Relaxed surfaces of TaCo20Se42 (R-3)

Miller indices refer to the conventional cell with roughly a = 15.8 Å, c = 15.8 Å. A slab's termination, or an adsorbate's site, needn't be the most stable one. Unless it was free, the lattice is the bulk crystal's, which may come from another functional.

A (10-11) slab (20 Co, 42 Se and 1 Ta atoms), relaxed in r2SCAN+rVV10 with the first 28 atoms held:
63
Lattice="10.536 0 0 -1.2975 10.4558 0 0 0 27.3542" pbc="T T F"
Se 2.63 8.666 11.384
Se 2.362 3.778 11.538
Co 8.813 5.042 11.716
Se 4.723 5.95 11.814
Se 4.676 1.231 12.004
Co 0.586 2.413 12.243
Se 7.127 3.534 12.39
Se 5.617 9.327 12.704
Co 1.595 10.299 12.701
Se 9.39 1 12.913
Co 3.918 7.738 13.131
Se 7.963 6.649 13.229
Se -0.164 8.913 13.372
Se -0.473 4.082 13.511
Co 6.091 5.264 13.617
Se 2.105 6.372 13.824
Se 1.839 1.494 14.031
Co 8.32 2.64 14.191
Se 4.347 3.788 14.316
Se 2.811 9.357 14.493
Co 0.068 0.077 14.704
Se 6.592 1.21 14.893
Se 5.011 6.829 15.015
Co 1.025 7.983 15.152
Se 7.567 9.093 15.366
Se 7.223 4.3 15.468
Co 3.263 5.409 15.647
Se -0.707 6.555 15.853
Se 8.308 8.704 7.918
Se 0.154 6.127 8.364
Se 2.499 3.465 8.742
Se 4.718 0.699 8.95
Se 5.03 8.199 9.185
Co 6.804 9.558 9.258
Se 7.092 1.093 9.518
Co 9.114 7.26 9.517
Se 7.554 5.634 9.782
Co 0.972 4.663 9.89
Co 3.426 2.088 10.286
Se 9.819 3.28 10.454
Co 4.49 9.919 10.719
Se 8.488 9.135 10.772
Se 1.676 0.779 10.907
Se 0.09 6.455 11.115
Ta 6.519 7.547 11.176
Se 9.533 1.728 16.015
Co 5.464 2.862 16.19
Se 1.59 3.849 16.238
Se 0 9.638 16.532
Se 3.807 1.241 16.598
Co 7.756 0.361 16.687
Se 2.41 7.219 16.962
Co 8.826 8.278 17.121
Co 0.848 5.716 17.404
Se 4.624 4.646 17.457
Se 7.077 2.242 17.941
Co 3.121 3.044 17.863
Se 5.194 9.262 17.901
Co 5.466 0.783 18.11
Se 7.568 9.654 18.509
Se -0.792 6.795 18.567
Se 1.583 4.246 18.981
Se 3.953 1.607 19.472
